Relaxed structures from a DFT study of these cases:
- atomic C on the Si-terminated PtSi(011) surface; axes b < a < c, 1.3 C atoms/nm²
- subsurface interstitial C under the Si-terminated PtSi(011) surface; axes b < a < c, 1.3 C atoms/nm²
- inward diffusion of C at the Si-terminated PtSi(011) surface; axes b < a < c, 1.3 C atoms/nm²
- outward diffusion of C at the Si-terminated PtSi(011) surface; axes b < a < c, 1.3 C atoms/nm²
- the transition state for diffusion of C into the Si-terminated PtSi(011) surface; axes b < a < c, 1.3 C atoms/nm²

They can include metastable forms, forms that only their symmetry keeps from distorting, and reference structures, such as a clean host or a free molecule. Many lattices were held, and may come from another functional. Learned potentials proposed many of the starting structures, and made any amorphous part.

A slab (1 C, 32 Pt and 32 Si atoms), relaxed in rev-vdW-DF2 with the first 20 atoms held:
65
Lattice="8.9815 0 0 -1.863 8.7861 0 0 0 24.9" pbc="T T F"
Si 0.197 2.176 5.5
Si 5.962 3.749 5.5
Si 3.756 6.569 5.5
Si 0.54 8.143 5.5
Pt 2.426 1.629 6.359
Pt 6.959 1.682 6.359
Pt 5.985 6.022 6.359
Pt 1.537 6.075 6.359
Pt -0.69 4.241 6.709
Pt 3.758 4.189 6.709
Pt -1.664 8.582 6.709
Pt 2.869 8.634 6.709
Si 4.755 2.121 7.567
Si 1.539 3.695 7.567
Si -0.667 6.514 7.567
Si 5.098 8.088 7.567
Si 1.659 0.991 8.597
Si 7.425 2.565 8.597
Si 5.218 5.384 8.597
Si 2.002 6.958 8.597
Pt 3.865 0.467 9.519
Pt 8.389 0.512 9.492
Pt 2.98 4.91 9.501
Pt 7.411 4.85 9.53
Pt 5.192 3.04 9.803
Pt 0.723 3.068 9.797
Pt -0.235 7.433 9.778
Pt 4.289 7.466 9.837
Si 6.171 0.956 10.634
Si 2.975 2.573 10.641
Si 0.746 5.346 10.611
Si 6.53 6.939 10.657
Si -0.138 1.439 11.719
Si 3.426 5.799 11.736
Si 1.221 8.63 11.736
Si 6.624 4.233 11.752
Pt -1.023 8.145 12.55
Pt -0.123 3.714 12.606
Pt 4.403 3.769 12.688
Pt 3.434 8.057 12.698
Pt 2.171 1.947 12.821
Pt 6.633 1.885 12.809
Pt 1.202 6.272 12.785
Pt 5.713 6.292 12.883
Si 4.397 1.394 13.701
Si -0.997 5.852 13.728
Si 5.698 8.557 13.724
Si 2.131 4.211 13.788
Si 1.231 0.291 14.837
Si 8.045 3.168 14.893
Si 4.82 4.775 14.985
Si 2.603 7.475 14.961
Pt 5.79 2.604 15.472
Pt 1.311 2.675 15.625
Pt 0.344 6.928 15.603
Pt 3.417 0.751 15.774
Pt 8.014 0.789 15.804
Pt 7.057 5.278 15.839
Pt 4.821 7.074 15.856
Pt 2.614 5.194 15.964
Si 5.777 0.433 16.778
Si 3.499 3.038 16.836
Si 0.292 4.696 16.796
Si 7.179 7.557 16.807
C 4.723 1.804 17.366

A slab (1 C, 32 Pt and 32 Si atoms), relaxed in rev-vdW-DF2 with the first 20 atoms held:
65
Lattice="8.9815 0 0 -1.863 8.7861 0 0 0 24.9" pbc="T T F"
Si 0.197 2.176 5.5
Si 5.962 3.749 5.5
Si 3.756 6.569 5.5
Si 0.54 8.143 5.5
Pt 2.426 1.629 6.359
Pt 6.959 1.682 6.359
Pt 5.985 6.022 6.359
Pt 1.537 6.075 6.359
Pt -0.69 4.241 6.709
Pt 3.758 4.189 6.709
Pt -1.664 8.582 6.709
Pt 2.869 8.634 6.709
Si 4.755 2.121 7.567
Si 1.539 3.695 7.567
Si -0.667 6.514 7.567
Si 5.098 8.088 7.567
Si 1.659 0.991 8.597
Si 7.425 2.565 8.597
Si 5.218 5.384 8.597
Si 2.002 6.958 8.597
Pt 3.87 0.498 9.531
Pt 8.392 0.518 9.506
Pt 2.977 4.936 9.538
Pt 7.394 4.86 9.577
Pt -0.181 7.412 9.68
Pt 5.207 3.036 9.806
Pt 0.714 3.1 9.806
Pt 4.278 7.488 9.82
Si 2.966 2.595 10.643
Si 6.178 0.96 10.688
Si 0.7 5.356 10.716
Si 6.506 6.924 10.675
Si -0.196 1.55 11.711
Si 6.599 4.325 11.849
Si 3.329 5.876 11.784
Si 1.269 8.714 11.758
Pt -1.001 8.283 12.121
Pt 4.331 3.782 12.609
Pt -0.199 3.702 12.669
Pt 2.166 1.995 12.814
Pt 3.377 8.145 12.759
Pt 6.612 1.886 12.89
Pt 1.078 6.299 12.897
Pt 5.607 6.286 12.9
Si 4.35 1.525 13.784
Si 2.001 4.216 13.785
Si 5.557 8.616 14.047
Si -1.094 6.623 14.061
C -1.585 8.457 14.107
Si 4.704 4.88 14.884
Si 7.902 3.272 14.982
Si 2.41 7.636 15.053
Si 1.092 0.492 15.519
Pt 5.603 2.749 15.616
Pt 1.189 2.836 15.795
Pt 2.454 5.337 15.84
Pt 4.699 7.179 15.839
Pt 3.39 0.991 15.901
Pt 6.937 5.368 15.872
Pt 7.735 1.049 16.213
Pt 0.269 7.094 16.172
Si 3.496 3.327 16.803
Si 0.189 4.78 16.929
Si 5.532 0.459 16.977
Si 6.873 7.614 16.984

A slab (1 C, 32 Pt and 32 Si atoms), relaxed in rev-vdW-DF2 with the first 20 atoms held:
65
Lattice="8.9815 0 0 -1.863 8.7861 0 0 0 24.9" pbc="T T F"
Si 0.197 2.176 5.5
Si 5.962 3.749 5.5
Si 3.756 6.569 5.5
Si 0.54 8.143 5.5
Pt 2.426 1.629 6.359
Pt 6.959 1.682 6.359
Pt 5.985 6.022 6.359
Pt 1.537 6.075 6.359
Pt -0.69 4.241 6.709
Pt 3.758 4.189 6.709
Pt -1.664 8.582 6.709
Pt 2.869 8.634 6.709
Si 4.755 2.121 7.567
Si 1.539 3.695 7.567
Si -0.667 6.514 7.567
Si 5.098 8.088 7.567
Si 1.659 0.991 8.597
Si 7.425 2.565 8.597
Si 5.218 5.384 8.597
Si 2.002 6.958 8.597
Pt 3.847 0.472 9.544
Pt 8.418 0.523 9.505
Pt 2.961 4.918 9.51
Pt 7.43 4.855 9.48
Pt 5.189 3.033 9.761
Pt 0.74 3.106 9.826
Pt -0.197 7.419 9.831
Pt 4.256 7.469 9.797
Si 6.174 0.948 10.632
Si 6.544 6.967 10.553
Si 2.964 2.552 10.675
Si 0.756 5.355 10.748
Si -0.141 1.454 11.733
Si 6.607 4.279 11.707
Si 3.423 5.783 11.756
Si 1.181 8.584 11.761
Pt 4.417 3.621 12.446
Pt -0.207 3.774 12.645
Pt 3.398 8.067 12.668
Pt -1.014 8.157 12.668
Pt 6.638 1.876 12.808
Pt 5.727 6.38 12.76
Pt 2.09 1.908 12.863
Pt 1.273 6.201 13.011
Si 4.372 1.374 13.663
Si 5.664 8.594 13.718
Si -1.06 5.874 13.853
Si 2.154 4.14 14.023
C 3.983 4.106 14.557
Si 1.07 0.381 14.94
Si 7.871 3.216 14.935
Si 4.981 5.581 14.866
Si 2.496 7.552 15.089
Pt 5.606 2.636 15.488
Pt 1.106 2.705 15.686
Pt 0.131 7.107 15.697
Pt 7.796 0.829 15.823
Pt 3.337 0.92 15.777
Pt 6.988 5.267 16.038
Pt 2.286 5.436 16.325
Si 3.424 3.339 16.362
Pt 4.578 7.21 16.449
Si 5.466 0.594 16.896
Si 6.994 7.642 16.886
Si 0.166 4.693 16.998

A slab (1 C, 32 Pt and 32 Si atoms), relaxed in rev-vdW-DF2 with the first 20 atoms held:
65
Lattice="8.9815 0 0 -1.863 8.7861 0 0 0 24.9" pbc="T T F"
Si 0.197 2.176 5.5
Si 5.962 3.749 5.5
Si 3.756 6.569 5.5
Si 0.54 8.143 5.5
Pt 2.426 1.629 6.359
Pt 6.959 1.682 6.359
Pt 5.985 6.022 6.359
Pt 1.537 6.075 6.359
Pt -0.69 4.241 6.709
Pt 3.758 4.189 6.709
Pt -1.664 8.582 6.709
Pt 2.869 8.634 6.709
Si 4.755 2.121 7.567
Si 1.539 3.695 7.567
Si -0.667 6.514 7.567
Si 5.098 8.088 7.567
Si 1.659 0.991 8.597
Si 7.425 2.565 8.597
Si 5.218 5.384 8.597
Si 2.002 6.958 8.597
Pt 8.412 0.524 9.501
Pt 2.955 4.908 9.477
Pt 7.434 4.855 9.488
Pt 3.845 0.464 9.575
Pt 5.19 3.029 9.751
Pt 0.737 3.091 9.827
Pt -0.204 7.432 9.806
Pt 4.254 7.46 9.827
Si 6.545 6.971 10.548
Si 6.168 0.948 10.644
Si 2.964 2.555 10.69
Si 0.741 5.349 10.681
Si -0.136 1.442 11.736
Si 6.596 4.262 11.711
Si 3.391 5.792 11.74
Si 1.205 8.622 11.808
Pt 4.401 3.635 12.435
Pt -0.204 3.74 12.667
Pt 5.724 6.378 12.749
Pt -1.03 8.166 12.659
Pt 6.642 1.871 12.828
Pt 3.39 8.049 12.767
Pt 2.103 1.902 12.882
Pt 1.17 6.246 12.879
Si 4.427 1.458 13.749
Si 5.677 8.588 13.73
Si -1.103 5.84 13.834
Si 1.937 4.215 14.003
C 3.719 4.241 14.404
Si 4.923 5.523 14.812
Si 1.136 0.35 14.949
Si 7.879 3.1 14.965
Si 2.494 7.5 15.131
Pt 1.136 2.685 15.733
Pt 0.129 7.016 15.653
Pt 3.372 0.889 15.806
Pt 5.746 2.482 15.826
Pt 7.903 0.675 15.877
Pt 6.933 5.154 15.988
Si 3.544 3.359 16.12
Pt 2.267 5.36 16.373
Pt 4.568 7.093 16.486
Si 7.009 7.486 16.855
Si 5.483 0.439 16.984
Si 0.126 4.636 16.987

A slab (1 C, 32 Pt and 32 Si atoms), relaxed in rev-vdW-DF2 with the first 20 atoms held:
65
Lattice="8.9815 0 0 -1.863 8.7861 0 0 0 24.9" pbc="T T F"
Si 0.197 2.176 5.5
Si 5.962 3.749 5.5
Si 3.756 6.569 5.5
Si 0.54 8.143 5.5
Pt 2.426 1.629 6.359
Pt 6.959 1.682 6.359
Pt 5.985 6.022 6.359
Pt 1.537 6.075 6.359
Pt -0.69 4.241 6.709
Pt 3.758 4.189 6.709
Pt -1.664 8.582 6.709
Pt 2.869 8.634 6.709
Si 4.755 2.121 7.567
Si 1.539 3.695 7.567
Si -0.667 6.514 7.567
Si 5.098 8.088 7.567
Si 1.659 0.991 8.597
Si 7.425 2.565 8.597
Si 5.218 5.384 8.597
Si 2.002 6.958 8.597
Pt 8.413 0.473 9.402
Pt 2.948 4.911 9.494
Pt 7.398 4.86 9.542
Pt 3.847 0.486 9.579
Pt 0.707 3.076 9.803
Pt 5.199 3.05 9.838
Pt -0.231 7.423 9.798
Pt 4.266 7.46 9.808
Si 6.202 0.941 10.611
Si 2.968 2.591 10.682
Si 0.697 5.341 10.673
Si 6.515 6.973 10.663
Si -0.034 1.591 11.644
Si 3.297 5.828 11.714
Si 6.507 4.274 11.779
Si 1.129 8.662 11.76
C 7.221 1.223 12.123
Pt -1.065 8.191 12.589
Pt -0.199 3.892 12.678
Pt 4.225 3.863 12.688
Pt 3.188 7.996 12.747
Pt 5.616 6.379 12.826
Pt 2.093 1.948 12.878
Pt 1.094 6.273 12.859
Pt 6.494 2.543 13.531
Si 5.426 8.719 13.485
Si 4.406 1.408 13.718
Si 2.024 4.221 13.81
Si -1.147 5.949 13.774
Si 1.078 0.455 14.865
Si 4.631 4.793 15.025
Si 2.391 7.623 14.999
Si 7.916 3.323 15.278
Pt 0.124 7.128 15.646
Pt 4.675 7.149 15.609
Pt 7.769 0.917 15.656
Pt 1.192 2.75 15.689
Pt 3.369 0.978 15.813
Pt 2.349 5.34 15.891
Pt 6.882 5.404 15.901
Pt 5.551 2.806 16.097
Si 6.894 7.722 16.749
Si 5.594 0.395 16.757
Si 3.305 3.287 16.884
Si 0.163 4.93 16.965

A slab (1 C, 32 Pt and 32 Si atoms), relaxed in rev-vdW-DF2 with the first 20 atoms held:
65
Lattice="8.9815 0 0 -1.863 8.7861 0 0 0 24.9" pbc="T T F"
Si 0.197 2.176 5.5
Si 5.962 3.749 5.5
Si 3.756 6.569 5.5
Si 0.54 8.143 5.5
Pt 2.426 1.629 6.359
Pt 6.959 1.682 6.359
Pt 5.985 6.022 6.359
Pt 1.537 6.075 6.359
Pt -0.69 4.241 6.709
Pt 3.758 4.189 6.709
Pt -1.664 8.582 6.709
Pt 2.869 8.634 6.709
Si 4.755 2.121 7.567
Si 1.539 3.695 7.567
Si -0.667 6.514 7.567
Si 5.098 8.088 7.567
Si 1.659 0.991 8.597
Si 7.425 2.565 8.597
Si 5.218 5.384 8.597
Si 2.002 6.958 8.597
Pt 8.366 0.499 9.42
Pt 3.858 0.448 9.54
Pt 2.972 4.918 9.523
Pt 7.436 4.874 9.501
Pt 5.207 3.034 9.753
Pt -0.216 7.417 9.791
Pt 0.741 3.078 9.857
Pt 4.263 7.46 9.853
Si 6.12 0.955 10.638
Si 3.026 2.612 10.735
Si 0.77 5.343 10.691
Si 6.534 6.975 10.653
Si 8.639 1.394 11.64
Si 6.728 4.314 11.715
Si 1.119 8.527 11.745
Si 3.412 5.928 11.768
Pt 4.55 3.996 12.458
Pt 1.796 1.61 12.554
Pt -1.163 8.011 12.634
Pt 6.557 1.882 12.8
Pt -0.189 3.707 12.801
Pt 3.292 8.195 12.762
Pt 1.263 6.197 12.89
Pt 5.713 6.384 12.876
C 3.203 2.801 13.465
Si -1.014 5.843 13.791
Si 5.638 8.622 13.798
Si 4.467 1.628 14.058
Si 1.89 3.897 14.089
Si 1.287 0.492 14.928
Si 4.79 4.783 14.916
Si 2.551 7.607 15.034
Si 8.018 3.179 15.088
Pt 0.284 7.048 15.628
Pt 4.843 7.12 15.696
Pt 5.741 2.664 15.839
Pt 7.969 0.886 15.893
Pt 2.533 5.283 15.889
Pt 7.014 5.303 15.893
Pt 3.463 0.868 16.082
Pt 1.251 2.702 16.12
Si 7.11 7.614 16.771
Si 5.751 0.324 16.899
Si 0.251 4.86 16.906
Si 3.566 3.251 16.952

A slab (1 C, 32 Pt and 32 Si atoms), relaxed in rev-vdW-DF2 with the first 20 atoms held:
65
Lattice="8.9815 0 0 -1.863 8.7861 0 0 0 24.9" pbc="T T F"
Si 0.197 2.176 5.5
Si 5.962 3.749 5.5
Si 3.756 6.569 5.5
Si 0.54 8.143 5.5
Pt 2.426 1.629 6.359
Pt 6.959 1.682 6.359
Pt 5.985 6.022 6.359
Pt 1.537 6.075 6.359
Pt -0.69 4.241 6.709
Pt 3.758 4.189 6.709
Pt -1.664 8.582 6.709
Pt 2.869 8.634 6.709
Si 4.755 2.121 7.567
Si 1.539 3.695 7.567
Si -0.667 6.514 7.567
Si 5.098 8.088 7.567
Si 1.659 0.991 8.597
Si 7.425 2.565 8.597
Si 5.218 5.384 8.597
Si 2.002 6.958 8.597
Pt 3.884 0.476 9.486
Pt 8.387 0.491 9.496
Pt 7.45 4.864 9.503
Pt 2.915 4.958 9.721
Pt 4.283 7.443 9.718
Pt 0.725 3.079 9.753
Pt 5.182 3.082 9.818
Pt -0.194 7.456 9.875
Si 6.16 0.969 10.602
Si 2.95 2.543 10.608
Si 6.543 6.93 10.581
Si 0.67 5.351 10.734
Si -0.177 1.242 11.691
Si 6.595 4.167 11.734
Si 1.251 8.597 11.739
Si 3.505 5.978 11.845
Pt 3.626 8.282 12.477
Pt -0.27 3.315 12.637
C 0.556 5.214 12.605
Pt 4.316 3.851 12.651
Pt 2.234 1.901 12.783
Pt 5.897 6.318 12.779
Pt -0.943 8.256 12.819
Pt 6.556 1.876 12.871
Pt 1.708 6.778 13.392
Si 1.987 4.216 13.631
Si -0.794 5.992 13.694
Si 4.394 1.459 13.782
Si 5.691 8.556 13.831
Si 7.93 3.094 14.932
Si 4.772 4.726 14.912
Si 1.203 0.345 15.081
Si 2.613 7.632 15.436
Pt 1.262 2.712 15.53
Pt 5.695 2.625 15.699
Pt 7.076 5.242 15.659
Pt 4.899 7.034 15.664
Pt 2.509 5.227 15.792
Pt 3.436 0.938 15.911
Pt 7.911 0.853 15.928
Pt 0.262 7.026 15.884
Si 3.491 3.232 16.788
Si 0.271 4.67 16.782
Si 7.022 7.524 16.824
Si 5.736 0.472 17.028

A slab (1 C, 32 Pt and 32 Si atoms), relaxed in rev-vdW-DF2 with the first 20 atoms held:
65
Lattice="8.9815 0 0 -1.863 8.7861 0 0 0 24.9" pbc="T T F"
Si 0.197 2.176 5.5
Si 5.962 3.749 5.5
Si 3.756 6.569 5.5
Si 0.54 8.143 5.5
Pt 2.426 1.629 6.359
Pt 6.959 1.682 6.359
Pt 5.985 6.022 6.359
Pt 1.537 6.075 6.359
Pt -0.69 4.241 6.709
Pt 3.758 4.189 6.709
Pt -1.664 8.582 6.709
Pt 2.869 8.634 6.709
Si 4.755 2.121 7.567
Si 1.539 3.695 7.567
Si -0.667 6.514 7.567
Si 5.098 8.088 7.567
Si 1.659 0.991 8.597
Si 7.425 2.565 8.597
Si 5.218 5.384 8.597
Si 2.002 6.958 8.597
Pt 8.403 0.476 9.372
Pt 3.851 0.442 9.591
Pt 7.415 4.836 9.592
Pt 2.924 4.961 9.583
Pt 5.106 3.109 9.697
Pt 0.756 3.089 9.834
Pt -0.273 7.428 9.816
Pt 4.3 7.417 9.845
Si 6.126 0.925 10.452
Si 2.986 2.591 10.66
Si 0.716 5.381 10.724
Si 6.523 6.899 10.726
Si -0.137 1.532 11.641
C 7.034 1.814 11.738
Si 6.713 3.688 11.736
Si 3.462 5.861 11.821
Si 1.155 8.641 11.789
Pt -0.027 3.891 12.742
Pt -1.12 8.257 12.659
Pt 2.107 1.984 12.81
Pt 4.47 3.861 12.798
Pt 3.357 8.115 12.795
Pt 1.218 6.379 12.895
Pt 5.748 6.382 12.944
Pt 6.464 1.897 13.711
Si 4.207 1.415 13.771
Si 2.2 4.257 13.824
Si -1.021 5.872 13.779
Si 5.631 8.542 13.905
Si 1.221 0.427 14.968
Si 8.002 3.236 15.077
Si 4.834 4.743 15.08
Si 2.597 7.603 15.079
Pt 1.313 2.738 15.705
Pt 0.294 7.079 15.663
Pt 4.866 7.103 15.809
Pt 2.527 5.302 15.941
Pt 7.068 5.316 15.945
Pt 3.494 0.931 15.952
Pt 7.979 0.889 15.984
Pt 5.737 2.734 16.206
Si 3.472 3.251 16.906
Si 0.314 4.795 16.893
Si 7.136 7.624 16.871
Si 5.741 0.375 16.951

A slab (1 C, 32 Pt and 32 Si atoms), relaxed in rev-vdW-DF2 with the first 20 atoms held:
65
Lattice="8.9815 0 0 -1.863 8.7861 0 0 0 24.9" pbc="T T F"
Si 0.197 2.176 5.5
Si 5.962 3.749 5.5
Si 3.756 6.569 5.5
Si 0.54 8.143 5.5
Pt 2.426 1.629 6.359
Pt 6.959 1.682 6.359
Pt 5.985 6.022 6.359
Pt 1.537 6.075 6.359
Pt -0.69 4.241 6.709
Pt 3.758 4.189 6.709
Pt -1.664 8.582 6.709
Pt 2.869 8.634 6.709
Si 4.755 2.121 7.567
Si 1.539 3.695 7.567
Si -0.667 6.514 7.567
Si 5.098 8.088 7.567
Si 1.659 0.991 8.597
Si 7.425 2.565 8.597
Si 5.218 5.384 8.597
Si 2.002 6.958 8.597
Pt 3.861 0.455 9.547
Pt 8.394 0.497 9.468
Pt 2.975 4.921 9.52
Pt 7.416 4.857 9.522
Pt 0.725 3.073 9.799
Pt 5.174 3.051 9.793
Pt -0.232 7.436 9.774
Pt 4.278 7.461 9.832
Si 6.157 0.951 10.587
Si 0.745 5.35 10.614
Si 6.532 6.952 10.632
Si 2.966 2.56 10.655
Si -0.137 1.413 11.699
Si 6.613 4.252 11.742
Si 3.407 5.819 11.777
Si 1.223 8.623 11.776
Pt -0.151 3.703 12.624
Pt -1.026 8.122 12.565
Pt 6.652 1.887 12.721
Pt 4.424 3.763 12.675
Pt 2.121 1.895 12.847
Pt 1.183 6.243 12.787
Pt 5.695 6.343 12.807
Pt 3.371 8.1 12.794
Si 4.415 1.507 13.67
Si 2.117 4.142 13.74
Si -1.047 5.837 13.693
Si 5.687 8.611 13.735
Si 1.243 0.322 14.853
Si 8.001 3.126 14.899
Si 4.858 4.71 14.991
Si 2.501 7.445 15.068
C 4.545 1.593 15.49
Pt 0.26 6.858 15.58
Pt 4.807 7.112 15.591
Pt 1.235 2.628 15.705
Pt 8.013 0.814 15.847
Pt 2.602 5.097 15.824
Pt 7.071 5.317 15.858
Pt 6.005 2.917 16.192
Pt 3.103 0.418 16.402
Si 5.63 0.476 16.693
Si 0.298 4.659 16.748
Si 3.569 2.831 16.772
Si 7.113 7.562 16.777

A slab (1 C, 32 Pt and 32 Si atoms), relaxed in rev-vdW-DF2 with the first 20 atoms held:
65
Lattice="8.9815 0 0 -1.863 8.7861 0 0 0 24.9" pbc="T T F"
Si 0.197 2.176 5.5
Si 5.962 3.749 5.5
Si 3.756 6.569 5.5
Si 0.54 8.143 5.5
Pt 2.426 1.629 6.359
Pt 6.959 1.682 6.359
Pt 5.985 6.022 6.359
Pt 1.537 6.075 6.359
Pt -0.69 4.241 6.709
Pt 3.758 4.189 6.709
Pt -1.664 8.582 6.709
Pt 2.869 8.634 6.709
Si 4.755 2.121 7.567
Si 1.539 3.695 7.567
Si -0.667 6.514 7.567
Si 5.098 8.088 7.567
Si 1.659 0.991 8.597
Si 7.425 2.565 8.597
Si 5.218 5.384 8.597
Si 2.002 6.958 8.597
Pt 3.86 0.452 9.519
Pt 8.398 0.517 9.486
Pt 2.964 4.911 9.491
Pt 7.422 4.852 9.54
Pt 5.187 3.043 9.78
Pt 0.734 3.072 9.826
Pt -0.241 7.436 9.8
Pt 4.294 7.456 9.814
Si 6.166 0.95 10.608
Si 2.978 2.547 10.637
Si 0.726 5.343 10.631
Si 6.529 6.943 10.673
Si -0.161 1.445 11.719
Si 3.429 5.828 11.721
Si 6.643 4.249 11.765
Si 1.201 8.63 11.753
Pt 4.4 3.736 12.564
Pt 3.445 8.091 12.624
Pt -1.054 8.151 12.621
Pt 2.101 1.913 12.806
Pt 6.624 1.86 12.818
Pt -0.195 3.71 12.787
Pt 1.181 6.262 12.786
Pt 5.746 6.302 12.923
Si 4.384 1.455 13.701
Si 2.152 4.19 13.694
Si 5.702 8.602 13.802
Si -0.987 5.886 13.883
Si 4.904 4.759 14.786
Si 1.263 0.338 14.898
Si 7.688 2.935 14.909
Si 2.668 7.544 14.884
Pt 1.189 2.713 15.555
C 6.207 3.785 15.662
Pt 0.474 7.045 15.662
Pt 4.905 7.063 15.664
Pt 3.498 0.851 15.813
Pt 2.701 5.156 15.8
Pt 8.014 0.784 15.96
Pt 7.277 5.482 16.177
Si 0.459 4.744 16.733
Si 3.411 3.071 16.811
Si 5.743 0.042 16.903
Pt 5.629 2.329 16.968
Si 7.307 7.702 16.971

A slab (1 C, 32 Pt and 32 Si atoms), relaxed in rev-vdW-DF2 with the first 20 atoms held:
65
Lattice="8.9815 0 0 -1.863 8.7861 0 0 0 24.9" pbc="T T F"
Si 0.197 2.176 5.5
Si 5.962 3.749 5.5
Si 3.756 6.569 5.5
Si 0.54 8.143 5.5
Pt 2.426 1.629 6.359
Pt 6.959 1.682 6.359
Pt 5.985 6.022 6.359
Pt 1.537 6.075 6.359
Pt -0.69 4.241 6.709
Pt 3.758 4.189 6.709
Pt -1.664 8.582 6.709
Pt 2.869 8.634 6.709
Si 4.755 2.121 7.567
Si 1.539 3.695 7.567
Si -0.667 6.514 7.567
Si 5.098 8.088 7.567
Si 1.659 0.991 8.597
Si 7.425 2.565 8.597
Si 5.218 5.384 8.597
Si 2.002 6.958 8.597
Pt 3.862 0.467 9.498
Pt 8.401 0.522 9.52
Pt 2.981 4.917 9.52
Pt 7.419 4.864 9.495
Pt 5.197 3.042 9.839
Pt 0.734 3.078 9.771
Pt -0.223 7.425 9.798
Pt 4.296 7.477 9.803
Si 2.977 2.555 10.636
Si 0.752 5.348 10.645
Si 6.533 6.948 10.641
Si 6.165 0.955 10.697
Si -0.144 1.425 11.738
Si 6.596 4.237 11.716
Si 1.218 8.634 11.729
Si 3.419 5.81 11.751
Pt -0.148 3.742 12.517
Pt -1.012 8.126 12.579
Pt 3.419 8.109 12.628
Pt 4.429 3.736 12.693
Pt 2.151 1.917 12.818
Pt 1.21 6.265 12.841
Pt 5.7 6.315 12.836
Pt 6.673 1.89 12.961
Si 2.096 4.162 13.723
Si 4.419 1.445 13.75
Si -1.039 5.822 13.79
Si 5.728 8.567 13.776
Si 1.347 0.289 14.833
Si 7.927 3.01 14.822
Si 4.707 4.831 14.864
Si 2.527 7.566 14.954
Pt 1.228 2.644 15.582
Pt 0.28 6.946 15.624
Pt 4.774 7.165 15.636
Pt 2.457 5.198 15.827
Pt 8.212 0.66 15.904
Pt 3.564 0.944 15.878
Pt 6.987 5.288 16.003
C 5.363 3.926 16.435
Si 3.65 3.22 16.683
Si 5.782 0.504 16.779
Si 0.238 4.583 16.785
Pt 6.806 2.668 16.915
Si 7.256 7.514 16.925

A slab (1 C, 32 Pt and 32 Si atoms), relaxed in rev-vdW-DF2 with the first 20 atoms held:
65
Lattice="8.9815 0 0 -1.863 8.7861 0 0 0 24.9" pbc="T T F"
Si 0.197 2.176 5.5
Si 5.962 3.749 5.5
Si 3.756 6.569 5.5
Si 0.54 8.143 5.5
Pt 2.426 1.629 6.359
Pt 6.959 1.682 6.359
Pt 5.985 6.022 6.359
Pt 1.537 6.075 6.359
Pt -0.69 4.241 6.709
Pt 3.758 4.189 6.709
Pt -1.664 8.582 6.709
Pt 2.869 8.634 6.709
Si 4.755 2.121 7.567
Si 1.539 3.695 7.567
Si -0.667 6.514 7.567
Si 5.098 8.088 7.567
Si 1.659 0.991 8.597
Si 7.425 2.565 8.597
Si 5.218 5.384 8.597
Si 2.002 6.958 8.597
Pt 3.856 0.46 9.524
Pt 8.402 0.507 9.48
Pt 2.967 4.911 9.497
Pt 7.416 4.853 9.523
Pt 5.176 3.046 9.792
Pt 0.731 3.071 9.814
Pt -0.238 7.426 9.79
Pt 4.29 7.46 9.816
Si 6.169 0.951 10.591
Si 0.748 5.354 10.641
Si 2.976 2.558 10.668
Si 6.53 6.942 10.667
Si -0.124 1.434 11.709
Si 6.613 4.229 11.737
Si 3.415 5.808 11.733
Si 1.21 8.621 11.739
Pt -0.149 3.714 12.606
Pt 4.399 3.734 12.64
Pt -1.019 8.153 12.593
Pt 6.634 1.828 12.748
Pt 3.406 8.07 12.667
Pt 1.195 6.271 12.829
Pt 2.171 1.916 12.89
Pt 5.723 6.286 12.875
Si 4.412 1.401 13.739
Si 2.109 4.182 13.743
Si 5.73 8.585 13.717
Si -1.026 5.857 13.829
Si 1.303 0.389 14.897
Si 8.102 3.189 14.882
Si 4.668 4.867 14.875
Si 2.535 7.606 14.995
Pt 5.919 2.471 15.388
Pt 0.25 7.036 15.621
Pt 4.837 7.177 15.576
Pt 1.29 2.718 15.705
Pt 8.096 0.801 15.828
Pt 2.439 5.275 15.822
Pt 3.526 0.968 15.929
Pt 7.003 5.27 16.072
C 5.331 4.096 16.548
Si 5.789 0.408 16.803
Si 3.663 3.313 16.876
Si 0.276 4.726 16.856
Si 7.169 7.595 16.891

A slab (1 C, 32 Pt and 32 Si atoms), relaxed in rev-vdW-DF2 with the first 20 atoms held:
65
Lattice="8.9815 0 0 -1.863 8.7861 0 0 0 24.9" pbc="T T F"
Si 0.197 2.176 5.5
Si 5.962 3.749 5.5
Si 3.756 6.569 5.5
Si 0.54 8.143 5.5
Pt 2.426 1.629 6.359
Pt 6.959 1.682 6.359
Pt 5.985 6.022 6.359
Pt 1.537 6.075 6.359
Pt -0.69 4.241 6.709
Pt 3.758 4.189 6.709
Pt -1.664 8.582 6.709
Pt 2.869 8.634 6.709
Si 4.755 2.121 7.567
Si 1.539 3.695 7.567
Si -0.667 6.514 7.567
Si 5.098 8.088 7.567
Si 1.659 0.991 8.597
Si 7.425 2.565 8.597
Si 5.218 5.384 8.597
Si 2.002 6.958 8.597
Pt 3.873 0.458 9.495
Pt 8.396 0.522 9.488
Pt 2.975 4.903 9.52
Pt 7.419 4.865 9.483
Pt 5.187 3.029 9.799
Pt 0.725 3.092 9.814
Pt -0.215 7.432 9.787
Pt 4.279 7.458 9.825
Si 6.154 0.947 10.64
Si 6.541 6.968 10.641
Si 2.979 2.562 10.708
Si 0.757 5.345 10.657
Si -0.226 1.397 11.72
Si 6.692 4.279 11.69
Si 3.421 5.847 11.749
Si 1.168 8.571 11.705
Pt 4.558 3.951 12.579
Pt -1.098 8.045 12.6
Pt 3.368 8.101 12.644
Pt -0.216 3.649 12.746
Pt 1.965 1.645 12.768
Pt 6.54 1.831 12.825
Pt 1.232 6.239 12.849
Pt 5.759 6.38 12.872
Si -0.999 5.859 13.79
Si 5.674 8.61 13.782
Si 4.352 1.515 13.858
C 3.188 3.013 13.872
Si 1.738 4.112 14.045
Si 1.306 0.491 14.946
Si 4.929 4.869 14.938
Si 2.62 7.54 14.939
Si 8.021 3.214 15.055
Pt 0.317 7.088 15.656
Pt 4.904 7.145 15.718
Pt 5.809 2.579 15.775
Si 3.453 3.101 15.848
Pt 8.042 0.887 15.878
Pt 2.502 5.328 15.944
Pt 7.084 5.339 15.928
Pt 3.567 0.724 16.051
Pt 1.127 2.763 16.225
Si 7.181 7.652 16.829
Si 5.824 0.32 16.877
Si 0.279 4.909 16.993
